Relaxed surfaces of YLa7Ga8O24 (Pm)

Miller indices refer to the conventional cell with roughly a = 7.8 Å, b = 7.8 Å, c = 7.8 Å, beta = 89.9°. A slab's termination, or an adsorbate's site, needn't be the most stable one. Unless it was free, the lattice is the bulk crystal's, which may come from another functional.

A (011) slab (16 Ga, 14 La, 48 O and 2 Y atoms), relaxed in r2SCAN with the first 32 atoms held:
80
Lattice="7.7662 0 0 0.0204 10.9998 0 0 0 26.2435" pbc="T T F"
O 1.954 6.759 11.393
Y 2.071 4.293 11.572
O 1.92 0.956 11.718
La 5.971 4.16 11.704
Ga 3.888 6.853 11.749
Ga 0.005 1.378 11.757
Ga 3.846 1.39 11.758
O 5.81 1.723 11.792
Ga 0.017 6.84 11.764
La 1.832 9.549 11.815
La 5.76 9.544 11.82
O 5.833 6.869 12.106
O 3.448 2.965 12.897
O 0.318 5.205 12.868
O 3.684 8.447 12.914
O 7.561 10.758 12.924
O 4.08 0.205 13.338
O 3.633 5.677 13.322
O 0.301 8.04 13.32
O 0.164 2.469 13.391
O 5.81 4.066 14.141
La 2.027 1.418 14.44
La 5.901 1.428 14.43
Ga 3.846 4.1 14.475
Ga 7.771 4.101 14.486
O 5.833 9.252 14.494
Ga 0.017 9.593 14.524
Ga 3.888 9.608 14.511
La 1.861 6.751 14.606
La 5.659 6.8 14.557
O 1.954 9.964 14.606
O 1.92 4.138 14.909
O 3.812 0.371 8.015
O 3.962 5.858 7.982
O 0.102 7.869 7.987
O 0.07 2.342 8.058
La 5.845 6.939 8.835
O 5.817 9.525 8.763
La 5.736 1.357 8.944
La 1.977 6.881 8.936
La 1.878 1.277 9.045
O 5.802 3.858 9.011
Ga 0.022 3.894 9.094
Ga 3.918 4.318 9.061
O 1.922 4.395 9.116
Ga 7.726 9.414 9.073
Ga 3.923 9.817 9.084
O 1.937 9.645 9.192
O 7.562 0.166 10.043
O 3.677 2.572 10.049
O 4.01 8.048 10.046
O 7.51 5.658 10.054
O 4.046 5.236 10.722
O 7.619 8.442 10.707
O 4.125 10.803 10.684
O 0.296 3.009 10.77
O 4.04 2.497 15.514
O 3.682 7.997 15.53
O 7.535 0.181 15.557
O 7.531 5.7 15.557
O 4.157 5.32 16.122
O 4.045 10.787 16.189
O 7.635 2.895 16.261
O 0.272 8.408 16.263
O 1.97 1.235 17.052
Y 1.995 9.805 17.104
Ga 7.728 1.141 17.182
Ga 3.92 1.542 17.166
O 1.993 6.521 17.218
Ga 7.732 6.686 17.212
Ga 3.817 7.16 17.223
La 1.888 4.1 17.343
O 5.802 7.16 17.304
La 5.881 9.642 17.336
La 5.79 4.062 17.383
O 5.812 1.362 17.501
O 3.781 3.104 18.229
O 3.649 8.774 18.152
O 0.153 10.559 18.176
O 7.649 5.145 18.275

A (011) slab (16 Ga, 14 La, 48 O and 2 Y atoms), relaxed in r2SCAN with the first 32 atoms held:
80
Lattice="7.7662 0 0 0.0204 10.9998 0 0 0 26.3127" pbc="T T F"
O 5.81 4.066 11.428
La 2.027 1.418 11.727
La 5.901 1.428 11.717
Ga 3.846 4.1 11.762
Ga 7.771 4.101 11.773
La 5.659 6.8 11.845
O 5.833 9.252 11.781
Ga 0.017 9.593 11.811
Ga 3.888 9.608 11.798
La 1.861 6.751 11.894
O 1.954 9.964 11.894
O 1.92 4.138 12.196
O 4.08 2.516 12.943
O 7.513 5.717 12.925
O 7.453 0.149 12.993
O 3.633 8.032 12.97
O 4.165 5.321 13.32
O 7.54 2.93 13.391
O 0.318 8.485 13.444
O 4.069 10.721 13.419
O 1.933 1.245 14.18
Y 2.071 9.779 14.359
Ga 3.868 1.34 14.537
O 1.92 6.442 14.506
Ga 3.846 6.876 14.545
Ga 7.771 6.864 14.544
La 5.971 9.647 14.491
Ga 7.763 1.327 14.551
La 1.812 4.035 14.602
La 5.74 4.031 14.607
O 5.81 7.209 14.58
O 5.813 1.356 14.893
O 0.225 3.228 8.092
O 3.925 5.056 8.056
O 7.71 8.617 8.077
O 3.98 10.593 8.054
O 1.908 6.694 8.742
Y 1.969 4.315 8.947
O 1.877 1.028 8.995
La 5.88 4.135 8.96
La 1.877 9.613 8.971
Ga 3.861 1.165 9.071
Ga 0.062 1.624 9.073
O 5.805 1.661 9.053
Ga 3.829 6.643 9.08
Ga 0.045 7.048 9.13
La 5.785 9.548 9.065
O 5.834 6.822 9.22
O 3.719 8.378 10.047
O 3.501 2.914 10.052
O 0.211 5.274 10.111
O 7.579 10.812 10.114
O 4.053 0.208 10.727
O 3.658 5.675 10.71
O 0.239 8.022 10.743
O 0.174 2.499 10.751
O 3.461 8.472 15.542
O 0.304 10.685 15.54
O 3.692 2.931 15.588
O 7.569 5.25 15.595
O 3.666 0.153 16.219
O 0.228 2.539 16.221
O 4.047 5.645 16.218
O 0.141 8.013 16.312
O 5.797 9.583 17.017
Ga 3.842 3.873 17.243
Ga 7.749 4.303 17.248
Ga 3.8 9.386 17.162
Ga 0.077 9.769 17.193
O 5.831 3.86 17.253
O 1.963 4.314 17.322
La 5.882 6.893 17.289
La 5.743 1.319 17.351
La 1.993 6.839 17.355
La 1.898 1.24 17.475
O 1.952 9.673 17.669
O 3.956 7.82 18.217
O 7.603 0.318 18.258
O 3.797 2.32 18.314
O 7.702 5.848 18.297

A (110) slab (16 Ga, 14 La, 48 O and 2 Y atoms), relaxed in r2SCAN with the first 32 atoms held:
80
Lattice="7.7877 0 0 -0.0203 10.9845 0 0 0 26.3193" pbc="T T F"
O 1.911 9.631 11.439
La 2.004 1.258 11.693
La 5.915 1.322 11.758
Ga -0.003 4.135 11.814
Ga 3.859 4.139 11.807
O 1.934 4.615 11.766
Ga 3.842 9.574 11.804
Ga 7.755 9.607 11.816
O 5.831 3.754 11.872
La 5.72 6.935 11.878
Y 1.66 6.958 11.901
O 5.796 9.543 12.173
O 3.532 7.935 12.878
O 0.223 0.185 13.006
O 3.529 2.571 13.007
O 7.576 5.73 12.956
O 0.324 8.369 13.312
O 0.246 2.957 13.393
O 4.126 5.263 13.392
O 3.625 10.778 13.377
O 5.831 1.436 14.189
La 5.899 4.036 14.472
La 2.063 4.064 14.5
Ga 3.842 6.86 14.517
O 5.796 7.229 14.487
Ga -0.003 1.378 14.57
Ga 3.859 1.371 14.574
O 1.911 6.495 14.574
Ga 7.755 6.872 14.55
La 5.697 9.673 14.617
La 1.837 9.716 14.66
O 1.934 1.33 15.05
O 3.938 10.615 8.014
O 0.044 3.197 8.081
O 3.764 5.162 8.065
O 0.106 8.596 8.076
O 5.813 6.96 8.793
La 5.832 9.559 8.876
O 5.807 1.61 9.023
La 5.735 4.152 8.977
La 1.969 9.59 9.002
O 1.879 1.107 9.083
Ga 3.904 1.167 9.092
Ga 7.776 1.627 9.101
La 1.861 4.241 9.1
Ga 3.903 6.684 9.17
Ga 7.71 7.062 9.162
O 1.918 6.845 9.433
O 3.68 2.897 10.098
O 7.551 5.314 10.096
O 4.042 8.442 10.069
O 7.486 10.824 10.174
O 4.072 0.192 10.733
O 4.215 5.625 10.695
O 0.19 2.541 10.762
O 7.62 7.981 10.81
O 4.062 2.98 15.572
O 7.499 5.315 15.642
O 3.681 8.453 15.59
O 7.532 10.784 15.631
O 4.227 0.118 16.143
O 7.645 2.552 16.305
O 4.028 5.649 16.278
O 0.174 8.11 16.275
O 1.909 4.119 17.124
Ga 3.872 3.855 17.239
Ga 7.684 4.297 17.242
Ga 3.844 9.414 17.246
O 1.983 10.022 17.238
Y 1.792 1.391 17.315
La 1.963 6.734 17.275
Ga 7.744 9.855 17.281
La 5.848 6.872 17.366
O 5.847 9.393 17.408
La 5.783 1.413 17.481
O 5.777 3.975 17.605
O 3.633 2.231 18.201
O 7.768 0.452 18.31
O -0.005 5.861 18.285
O 3.753 7.841 18.26

A (10-1) slab (16 Ga, 14 La, 48 O and 2 Y atoms), relaxed in r2SCAN with the first 32 atoms held:
80
Lattice="7.7683 0 0 0 10.9839 0 0 0 26.331" pbc="T T F"
La 3.884 5.422 11.625
O 0 3.122 11.672
O 0 8.614 11.655
La 3.884 10.954 11.65
Ga 1.934 2.74 11.795
Ga 5.835 2.74 11.795
Ga 1.927 8.231 11.811
Ga 5.841 8.231 11.811
O 3.884 2.38 11.866
La 0 5.538 11.95
O 3.884 7.814 11.861
La 0 10.98 11.928
O 2.198 4.283 13.005
O 5.571 4.283 13.005
O 2.253 9.774 12.977
O 5.515 9.774 12.977
O 1.636 1.501 13.326
O 6.132 1.501 13.326
O 1.562 7.087 13.389
O 6.207 7.087 13.389
La 3.884 2.745 14.431
La 3.884 8.27 14.39
O 0 5.094 14.511
Ga 1.935 5.501 14.543
Ga 5.833 5.501 14.543
O 0 10.433 14.476
Ga 1.919 10.934 14.539
Ga 5.85 10.934 14.539
O 3.884 0.342 14.599
O 3.884 5.878 14.568
La 0 2.718 14.684
Y 0 8.132 14.823
O 1.743 1.845 8.147
O 6.025 1.845 8.147
O 1.834 7.168 8.073
O 5.934 7.168 8.073
La 3.884 2.717 8.753
La 3.884 8.08 8.854
O 0 10.604 8.942
O 3.884 0.292 9
O 0 4.985 8.977
O 3.884 5.605 9.021
Ga 1.873 0.212 9.094
Ga 5.896 0.212 9.094
Ga 1.86 5.598 9.108
Ga 5.908 5.598 9.108
La 0 8.231 9.111
Y 0 2.73 9.27
O 2.218 9.464 10.11
O 5.55 9.464 10.11
O 2.185 3.94 10.164
O 5.583 3.94 10.164
O 1.664 1.175 10.712
O 6.104 1.175 10.712
O 1.72 6.648 10.71
O 6.049 6.648 10.71
O 2.147 9.357 15.623
O 5.621 9.357 15.623
O 2.198 3.919 15.659
O 5.57 3.919 15.659
O 1.694 1.181 16.193
O 6.074 1.181 16.193
O 1.664 6.682 16.201
O 6.104 6.682 16.201
Ga 1.997 2.868 17.237
Ga 5.771 2.868 17.237
La 3.884 5.423 17.206
O 0 8.411 17.214
Ga 2.003 8.358 17.225
Ga 5.765 8.358 17.225
La 3.884 10.919 17.197
O 0 2.897 17.293
O 3.884 2.337 17.377
O 3.884 7.828 17.367
La 0 5.344 17.525
La 0 10.842 17.487
O 2.037 4.436 18.293
O 5.731 4.436 18.293
O 2.034 9.924 18.274
O 5.734 9.924 18.274

A (101) slab (16 Ga, 14 La, 48 O and 2 Y atoms), relaxed in r2SCAN with the first 32 atoms held:
80
Lattice="7.7683 0 0 0 11.0127 0 0 0 26.3601" pbc="T T F"
O 0 5.602 11.263
O 0 0.061 11.416
La 3.884 2.948 11.736
Ga 1.935 0.031 11.823
Ga 5.833 0.031 11.823
Ga 1.919 5.541 11.764
Ga 5.85 5.541 11.764
La 0 8.152 11.803
La 3.884 8.429 11.776
La 0 2.624 11.853
O 3.884 0.007 12.2
O 3.884 5.482 12.156
O 1.659 4.002 13.004
O 6.11 4.002 13.004
O 1.615 9.53 13.048
O 6.154 9.53 13.048
O 1.636 6.758 13.312
O 6.132 6.758 13.312
O 1.562 1.189 13.406
O 6.207 1.189 13.406
O 3.884 2.719 14.128
O 3.884 8.22 14.186
Ga 1.927 2.77 14.546
Ga 5.841 2.77 14.546
La 0 5.403 14.533
Ga 1.934 8.293 14.547
Ga 5.835 8.293 14.547
Y 0 10.771 14.455
La 3.884 0.191 14.592
La 3.884 5.657 14.559
O 0 2.928 14.928
O 0 8.417 14.927
O 1.882 0.995 8.103
O 5.886 0.995 8.103
O 1.75 6.403 8.175
O 6.018 6.403 8.175
O 3.884 8.366 8.623
O 3.884 2.973 8.687
La 3.884 10.976 8.841
La 3.884 5.533 8.869
La 0 10.978 9.027
Ga 2 2.597 9.094
Ga 5.768 2.597 9.094
O 0 3.028 9.086
Y 0 5.336 9.059
Ga 1.959 8.041 9.095
Ga 5.809 8.041 9.095
O 0 8.505 9.17
O 2.139 4.297 10.175
O 5.63 4.297 10.175
O 2.186 9.792 10.199
O 5.582 9.792 10.199
O 2.132 1.629 10.736
O 5.637 1.629 10.736
O 2.201 7.14 10.73
O 5.567 7.14 10.73
O 2.201 4.373 15.637
O 5.568 4.373 15.637
O 2.126 9.922 15.584
O 5.642 9.922 15.584
O 2.139 7.076 16.147
O 5.629 7.076 16.147
O 2.177 1.608 16.185
O 5.592 1.608 16.185
O 0 0.185 17.019
O 0 5.7 17.149
Ga 2.005 5.375 17.242
Ga 5.764 5.375 17.242
Ga 1.981 10.892 17.192
Ga 5.787 10.892 17.192
La 0 2.757 17.315
La 0 8.268 17.327
La 3.884 2.808 17.509
La 3.884 8.332 17.47
O 3.884 0.19 17.62
O 3.884 5.776 17.687
O 1.866 9.309 18.236
O 5.902 9.309 18.236
O 1.866 3.795 18.271
O 5.902 3.795 18.271
